Relaxed structures: I4/mcm CuAl2(101) on I-42d AgInS2(101)

5 cells of CuAl2(101) on 3 of AgInS2(101), with [010] along [010]; the film is strained by −0.9% and −1.9% in the plane and +1.7% along its normal. The learned potential PET-MAD placed the film on the substrate, for up to three pairs of terminations. DFT then relaxed up to 6 Å on each side of the interface, with the rest of the substrate held and the rest of the film rigid, and the same atoms of each slab alone.

The interface (30 Ag, 70 Al, 35 Cu, 30 In and 60 S atoms), relaxed in r2SCAN+rVV10:
225
Lattice="5.8769 0 0 -2.9384 19.0094 0 0 0 51.2" pbc="T T F"
S 1.343 4.84 6.521
S -1.595 11.176 6.521
S 1.343 17.513 6.521
S 4.412 2.443 7.426
S 1.473 8.779 7.426
S -1.465 15.116 7.426
In 3.316 0.31 7.723
In 0.377 6.646 7.723
In 3.315 12.983 7.723
In 2.949 4.234 8.239
In 0.01 10.57 8.239
In 2.949 16.907 8.239
S 4.25 6.24 9.033
S 1.311 12.576 9.033
S -1.627 18.913 9.033
Ag -0.201 1.953 9.543
Ag 2.737 8.29 9.543
Ag -0.201 14.626 9.543
S 1.563 3.68 10.254
S -1.376 10.016 10.254
S 1.563 16.352 10.254
Ag 0.02 5.591 10.873
Ag 2.958 11.927 10.873
Ag 0.02 18.264 10.873
S 4.408 1.238 11.626
S 1.469 7.574 11.626
S -1.469 13.911 11.626
In 2.938 3.134 12.223
In 0 9.471 12.223
In 2.938 15.807 12.223
S 4.348 5.059 12.874
S 1.409 11.396 12.874
S -1.529 17.732 12.874
In 0 0.647 13.525
In 2.938 6.984 13.525
In 0 13.32 13.525
S 1.469 2.544 14.122
S 4.408 8.881 14.122
S 1.469 15.217 14.122
Ag 0 4.497 14.826
Ag 2.938 10.834 14.826
Ag 0 17.17 14.826
S 4.468 0.085 15.477
S 1.529 6.422 15.477
S -1.409 12.758 15.477
Ag 2.938 2.01 16.128
Ag 0 8.347 16.128
Ag 2.938 14.683 16.128
S 4.408 3.963 16.832
S 1.469 10.299 16.832
S -1.469 16.636 16.832
In 2.938 5.86 17.43
In 0 12.196 17.43
In 2.938 18.533 17.43
S 1.409 1.448 18.081
S 4.348 7.785 18.081
S 1.409 14.121 18.081
In 0 3.373 18.732
In 2.938 9.709 18.732
In 0 16.046 18.732
S 1.469 5.27 19.329
S -1.469 11.606 19.329
S 1.469 17.943 19.329
Ag 2.938 0.886 20.033
Ag 0 7.222 20.033
Ag 2.938 13.559 20.033
S 4.468 2.811 20.684
S 1.529 9.147 20.684
S -1.409 15.484 20.684
Ag 2.938 4.735 21.335
Ag 0 11.072 21.335
Ag 2.938 17.408 21.335
S 1.469 0.352 22.039
S 4.408 6.688 22.039
S 1.469 13.025 22.039
In 0 2.248 22.637
In 2.938 8.585 22.637
In 0 14.922 22.637
S 1.409 4.173 23.288
S -1.529 10.51 23.288
S 1.409 16.846 23.288
In 0 6.098 23.938
In 2.938 12.435 23.938
In 0 18.771 23.938
S 4.408 1.659 24.536
S 1.469 7.995 24.536
S -1.469 14.332 24.536
Ag 2.938 3.611 25.24
Ag 0 9.948 25.24
Ag 2.938 16.284 25.24
S 4.468 5.536 25.891
S 1.529 11.872 25.891
S -1.409 18.209 25.891
Ag 5.692 0.985 26.641
Ag 2.818 7.359 26.61
Ag -0.096 13.736 26.57
S 1.433 2.906 27.159
S 4.412 9.304 27.234
S 1.466 15.63 27.257
In 0.015 4.815 27.755
In 3.031 11.301 27.761
In 0.025 17.568 27.783
S 1.463 6.674 28.648
S -1.446 13.156 28.646
S 4.275 0.465 28.663
In 0.099 8.724 29.059
In 2.731 2.329 29.208
In 2.95 15.081 29.193
S 4.205 4.327 29.492
S -1.782 17.255 29.46
S 1.537 10.691 29.632
Ag -0.437 11.968 30.738
Ag 2.676 5.868 30.925
S 0.939 2.113 30.984
Ag 2.311 18.889 31.072
Ag -0.096 17.297 31.212
Ag -0.099 5.542 31.274
S -0.659 8.148 31.372
S 1.736 14.852 31.391
Ag 2.843 10.834 31.858
Al 1.264 8.661 32.773
Al 1.931 16.824 32.798
Al 1.6 1.147 32.905
Cu 0.471 3.606 32.949
Al 4.024 4.683 32.934
Al -1.363 12.711 32.943
Cu 3.473 7.416 32.959
Cu -2.296 15.027 33.03
Cu 0.546 11.173 33.093
Cu 0.635 18.853 33.128
Al 1.519 5.873 33.394
Al 1.494 13.426 33.39
Al -1.367 17.295 33.547
Al 4.348 2.075 33.594
Al -1.426 9.643 33.569
Al -0.328 14.922 34.626
Al -0.339 7.298 34.734
Al 2.54 11.168 34.686
Al 2.608 18.782 34.726
Al 2.425 3.615 34.767
Cu 0.55 2.091 34.95
Cu 3.524 5.9 35.001
Cu 0.576 9.656 34.999
Cu 3.462 13.493 34.998
Cu 0.62 17.268 35.003
Al -0.357 4.411 35.329
Al 2.604 8.188 35.28
Al 2.557 15.758 35.284
Al 2.609 0.573 35.396
Al -0.384 11.967 35.353
Al 1.511 5.891 36.548
Al -1.452 17.261 36.515
Al 4.456 2.107 36.554
Al -1.432 9.683 36.567
Al 1.472 13.455 36.553
Cu 0.58 0.607 36.898
Cu 3.5 4.41 36.916
Cu 0.586 8.195 36.904
Cu 3.493 11.999 36.908
Cu 0.579 15.797 36.892
Al 4.425 6.725 37.237
Al 1.468 10.519 37.249
Al -1.45 14.314 37.202
Al 1.467 2.924 37.254
Al 1.494 18.121 37.251
Al 2.562 0.6 38.465
Al -0.376 4.402 38.465
Al 2.562 8.204 38.465
Al -0.376 12.005 38.465
Al 2.562 15.807 38.465
Cu 3.49 2.92 38.786
Cu 0.551 6.722 38.786
Cu 3.49 10.524 38.786
Cu 0.551 14.325 38.786
Cu -2.387 18.127 38.786
Al 5.51 1.443 39.112
Al 2.571 5.245 39.112
Al -0.367 9.047 39.112
Al 2.571 12.849 39.112
Al -0.367 16.651 39.112
Al 1.505 2.909 40.363
Al 4.444 6.711 40.363
Al 1.505 10.513 40.363
Al -1.433 14.315 40.363
Al 1.505 18.116 40.363
Cu 3.509 1.422 40.667
Cu 0.57 5.224 40.667
Cu 3.509 9.026 40.667
Cu 0.57 12.828 40.667
Cu -2.368 16.63 40.667
Al 4.434 3.752 41.019
Al 1.495 7.554 41.019
Al -1.443 11.355 41.019
Al 1.495 15.157 41.019
Al -1.443 18.959 41.019
Al 5.478 1.445 42.236
Al 2.539 5.247 42.236
Al -0.399 9.049 42.236
Al 2.539 12.851 42.236
Al -0.399 16.652 42.236
Cu 0.582 3.707 42.563
Cu 3.521 7.509 42.563
Cu 0.582 11.311 42.563
Cu 3.521 15.113 42.563
Cu 0.582 18.915 42.563
Al 2.574 2.189 42.922
Al -0.364 5.991 42.922
Al 2.574 9.793 42.922
Al -0.364 13.595 42.922
Al 2.574 17.397 42.922
Al 4.542 3.641 44.198
Al 1.604 7.443 44.198
Al -1.335 11.245 44.198
Al 1.604 15.047 44.198
Al -1.335 18.849 44.198
Cu 0.585 2.115 44.527
Cu 3.524 5.916 44.527
Cu 0.585 9.718 44.527
Cu 3.524 13.52 44.527
Cu 0.585 17.322 44.527
Al 4.769 0.412 44.716
Al 1.831 4.214 44.716
Al -1.108 8.016 44.716
Al 1.831 11.818 44.716
Al -1.108 15.62 44.716

The strained slab of I4/mcm CuAl2(101) alone (70 Al and 35 Cu atoms), relaxed in r2SCAN+rVV10:
105
Lattice="5.8769 0 0 -2.9384 19.0094 0 0 0 25.6" pbc="T T F"
Al 1.789 1.503 6.823
Al 4.726 5.303 6.823
Al 1.788 9.105 6.823
Al -1.149 12.908 6.823
Al 1.789 16.71 6.823
Cu 0.584 3.626 7.077
Cu 3.522 7.427 7.077
Cu 0.583 11.229 7.077
Cu 3.522 15.031 7.077
Cu 0.584 18.833 7.077
Al 4.526 2.096 7.402
Al 1.587 5.898 7.402
Al -1.351 9.7 7.403
Al 1.588 13.502 7.403
Al -1.351 17.304 7.403
Al 2.58 3.564 8.652
Al -0.358 7.365 8.652
Al 2.58 11.167 8.652
Al -0.358 14.969 8.652
Al 2.58 18.771 8.652
Cu 0.58 2.062 9.029
Cu 3.518 5.864 9.029
Cu 0.58 9.666 9.029
Cu 3.519 13.468 9.029
Cu 0.58 17.27 9.029
Al 2.566 0.546 9.331
Al -0.373 4.348 9.331
Al 2.566 8.149 9.331
Al -0.373 11.951 9.331
Al 2.566 15.753 9.331
Al 4.441 2.039 10.555
Al 1.502 5.841 10.555
Al -1.436 9.643 10.555
Al 1.502 13.444 10.555
Al -1.436 17.246 10.555
Cu 0.578 0.554 10.911
Cu 3.516 4.356 10.911
Cu 0.578 8.158 10.911
Cu 3.516 11.96 10.911
Cu 0.578 15.762 10.911
Al 1.5 2.884 11.233
Al 4.439 6.686 11.233
Al 1.5 10.488 11.233
Al -1.438 14.29 11.233
Al 1.5 18.092 11.233
Al 2.571 0.559 12.478
Al -0.367 4.361 12.478
Al 2.571 8.163 12.478
Al -0.367 11.965 12.478
Al 2.571 15.767 12.478
Cu 3.499 2.88 12.799
Cu 0.56 6.681 12.799
Cu 3.499 10.483 12.799
Cu 0.56 14.285 12.799
Cu -2.378 18.087 12.799
Al 5.519 1.403 13.124
Al 2.58 5.205 13.124
Al -0.358 9.007 13.124
Al 2.58 12.809 13.124
Al -0.358 16.61 13.124
Al 1.515 2.869 14.376
Al 4.453 6.67 14.376
Al 1.515 10.472 14.376
Al -1.424 14.274 14.376
Al 1.515 18.076 14.376
Cu 3.518 1.382 14.68
Cu 0.579 5.184 14.68
Cu 3.518 8.986 14.68
Cu 0.579 12.787 14.68
Cu -2.359 16.589 14.68
Al 4.443 3.711 15.031
Al 1.504 7.513 15.031
Al -1.434 11.315 15.031
Al 1.504 15.117 15.031
Al -1.434 18.919 15.031
Al 5.487 1.405 16.248
Al 2.549 5.206 16.248
Al -0.39 9.008 16.248
Al 2.549 12.81 16.248
Al -0.39 16.612 16.248
Cu 0.591 3.667 16.576
Cu 3.53 7.468 16.576
Cu 0.591 11.27 16.576
Cu 3.53 15.072 16.576
Cu 0.591 18.874 16.576
Al 2.584 2.149 16.935
Al -0.355 5.95 16.935
Al 2.584 9.752 16.935
Al -0.355 13.554 16.935
Al 2.584 17.356 16.935
Al 4.551 3.601 18.211
Al 1.613 7.403 18.211
Al -1.325 11.205 18.211
Al 1.613 15.007 18.211
Al -1.325 18.809 18.211
Cu 0.594 2.074 18.54
Cu 3.533 5.876 18.54
Cu 0.594 9.678 18.54
Cu 3.533 13.48 18.54
Cu 0.594 17.282 18.54
Al 4.779 0.372 18.729
Al 1.84 4.174 18.729
Al -1.098 7.976 18.729
Al 1.84 11.777 18.729
Al -1.098 15.579 18.729

The interface (30 Ag, 70 Al, 35 Cu, 30 In and 60 S atoms), relaxed in r2SCAN+rVV10:
225
Lattice="5.8769 0 0 -2.9384 19.0094 0 0 0 51.2" pbc="T T F"
S 1.857 1.02 6.519
S -1.082 7.356 6.519
S 1.857 13.693 6.519
Ag 3.044 5.902 7.134
Ag 0.106 12.238 7.134
Ag -2.833 18.575 7.134
Ag 0.291 2.361 7.872
Ag 3.229 8.698 7.872
Ag 0.291 15.034 7.872
S 1.327 4.72 8.251
S -1.611 11.057 8.251
S 1.327 17.393 8.251
In 2.853 0.431 8.659
In -0.085 6.768 8.659
In 2.853 13.104 8.659
S 4.291 2.314 9.461
S 1.353 8.65 9.461
S -1.586 14.987 9.461
In 2.939 4.29 10.107
In 0.001 10.626 10.107
In 2.939 16.963 10.107
S 4.428 6.169 10.671
S 1.49 12.505 10.671
S -1.449 18.842 10.671
Ag 0 1.772 11.388
Ag 2.938 8.108 11.388
Ag 0 14.445 11.388
S 1.529 3.697 12.039
S -1.409 10.033 12.039
S 1.529 16.369 12.039
Ag 0 5.621 12.69
Ag 2.938 11.958 12.69
Ag 0 18.294 12.69
S 4.408 1.238 13.394
S 1.469 7.574 13.394
S -1.469 13.911 13.394
In 2.938 3.134 13.991
In 0 9.471 13.991
In 2.938 15.807 13.991
S 4.348 5.059 14.642
S 1.409 11.396 14.642
S -1.529 17.732 14.642
In 0 0.647 15.293
In 2.938 6.984 15.293
In 0 13.32 15.293
S 1.469 2.544 15.89
S 4.408 8.881 15.89
S 1.469 15.217 15.89
Ag 0 4.497 16.595
Ag 2.938 10.834 16.595
Ag 0 17.17 16.595
S 4.468 0.085 17.245
S 1.529 6.422 17.245
S -1.409 12.758 17.245
Ag 2.938 2.01 17.896
Ag 0 8.347 17.896
Ag 2.938 14.683 17.896
S 4.408 3.963 18.6
S 1.469 10.299 18.6
S -1.469 16.636 18.6
In 2.938 5.86 19.198
In 0 12.196 19.198
In 2.938 18.533 19.198
S 1.409 1.448 19.849
S 4.348 7.785 19.849
S 1.409 14.121 19.849
In 0 3.373 20.5
In 2.938 9.709 20.5
In 0 16.046 20.5
S 1.469 5.27 21.097
S -1.469 11.606 21.097
S 1.469 17.943 21.097
Ag 2.938 0.886 21.801
Ag 0 7.222 21.801
Ag 2.938 13.559 21.801
S 4.468 2.811 22.452
S 1.529 9.147 22.452
S -1.409 15.484 22.452
Ag 2.938 4.735 23.103
Ag 0 11.072 23.103
Ag 2.938 17.408 23.103
S 1.469 0.352 23.807
S 4.408 6.688 23.807
S 1.469 13.025 23.807
In 0 2.248 24.405
In 2.938 8.585 24.405
In 0 14.922 24.405
S 1.409 4.173 25.055
S -1.529 10.51 25.055
S 1.409 16.846 25.055
In 0 6.098 25.706
In 2.938 12.435 25.706
In 0 18.771 25.706
S 4.464 1.593 26.332
S 1.529 7.931 26.327
S -1.346 14.212 26.359
Ag 0.262 10.029 26.813
Ag 3.151 16.241 26.792
Ag 3.12 3.672 26.859
S 4.52 5.568 27.709
S 1.492 12.024 27.657
S -1.44 18.233 27.658
Ag -0.156 1.069 28.498
Ag 2.892 7.428 28.451
S 4.378 9.484 28.627
Ag -0.205 13.737 28.692
S 1.557 15.616 28.719
S 1.58 2.885 28.754
In 0.128 17.463 29.373
In 0.131 4.704 29.508
In 2.977 11.316 29.506
S 1.349 6.736 30.305
S 4.262 0.381 30.42
In -0.578 8.424 30.643
S -1.773 13.269 30.592
In 2.382 2.086 30.994
In 2.424 15.313 31.048
S 1.171 10.523 31.07
S 4.406 3.928 31.282
S -1.117 16.662 31.432
Al 2.005 18.955 32.717
Al 1.718 6.67 32.78
Al -0.677 14.816 32.926
Al 1.666 3.945 33.044
Al 4.408 7.713 33.001
Al 1.798 11.458 33.012
Cu 3.877 12.722 32.995
Cu 1.163 16.545 33.029
Cu 1.023 1.409 33.071
Cu 3.782 5.233 33.069
Cu 0.784 8.937 33.105
Al 4.883 2.889 33.411
Al -1.083 18.119 33.401
Al 1.876 14.23 33.641
Al -1.276 10.457 33.734
Al 3.012 1.443 34.63
Al -0.011 5.283 34.696
Al 2.699 8.828 34.749
Al -0.067 12.745 34.727
Al 3.04 16.663 34.726
Cu 0.954 18.107 34.882
Cu 0.896 10.453 35.029
Cu -1.984 14.289 34.967
Cu 0.934 2.852 35.051
Cu 3.83 6.599 35.064
Al 0.03 15.832 35.298
Al 0.064 0.557 35.367
Al 3.022 4.293 35.354
Al -0.049 8.135 35.355
Al 2.96 11.983 35.436
Al 1.858 14.309 36.549
Al 4.824 2.837 36.59
Al 1.829 6.66 36.561
Al -1.084 10.437 36.585
Al -1.039 18.069 36.561
Cu 3.885 0.526 36.862
Cu 0.943 4.345 36.893
Cu 3.84 8.13 36.915
Cu 0.924 11.951 36.91
Cu -1.981 15.753 36.903
Al 1.888 2.019 37.244
Al 1.861 17.224 37.195
Al 4.79 5.812 37.266
Al 1.828 9.634 37.287
Al -1.091 13.447 37.254
Al -0.003 0.534 38.468
Al 2.936 4.336 38.468
Al -0.003 8.138 38.468
Al 2.935 11.94 38.468
Al -0.003 15.742 38.468
Cu 3.863 2.016 38.789
Cu 0.925 5.818 38.789
Cu 3.863 9.62 38.789
Cu 0.924 13.422 38.789
Cu -2.014 17.224 38.789
Al 0.006 3.493 39.114
Al 2.945 7.295 39.114
Al 0.006 11.097 39.114
Al 2.945 14.898 39.114
Al 0.006 18.7 39.114
Al 1.879 2.027 40.365
Al 4.817 5.829 40.365
Al 1.879 9.631 40.365
Al -1.06 13.433 40.365
Al 1.879 17.235 40.365
Cu 3.882 3.514 40.67
Cu 0.944 7.316 40.67
Cu 3.882 11.117 40.67
Cu 0.944 14.919 40.67
Cu -1.995 18.721 40.67
Al 4.807 1.184 41.021
Al 1.869 4.986 41.021
Al -1.07 8.788 41.021
Al 1.869 12.59 41.021
Al -1.07 16.392 41.021
Al -0.025 3.491 42.238
Al 2.913 7.293 42.238
Al -0.026 11.095 42.238
Al 2.913 14.897 42.238
Al -0.026 18.699 42.238
Cu 0.956 1.229 42.565
Cu 3.894 5.031 42.565
Cu 0.956 8.833 42.565
Cu 3.894 12.635 42.565
Cu 0.956 16.437 42.565
Al 2.948 2.747 42.925
Al 0.009 6.549 42.925
Al 2.948 10.351 42.925
Al 0.01 14.153 42.925
Al 2.948 17.954 42.925
Al 4.916 1.295 44.201
Al 1.977 5.096 44.201
Al -0.961 8.898 44.201
Al 1.977 12.7 44.201
Al -0.961 16.502 44.201
Cu 0.959 2.821 44.529
Cu 3.897 6.623 44.529
Cu 0.959 10.425 44.529
Cu -1.98 14.227 44.529
Cu 0.959 18.029 44.529
Al 2.204 0.722 44.719
Al 5.143 4.524 44.719
Al 2.204 8.326 44.719
Al -0.734 12.128 44.719
Al 2.204 15.93 44.719
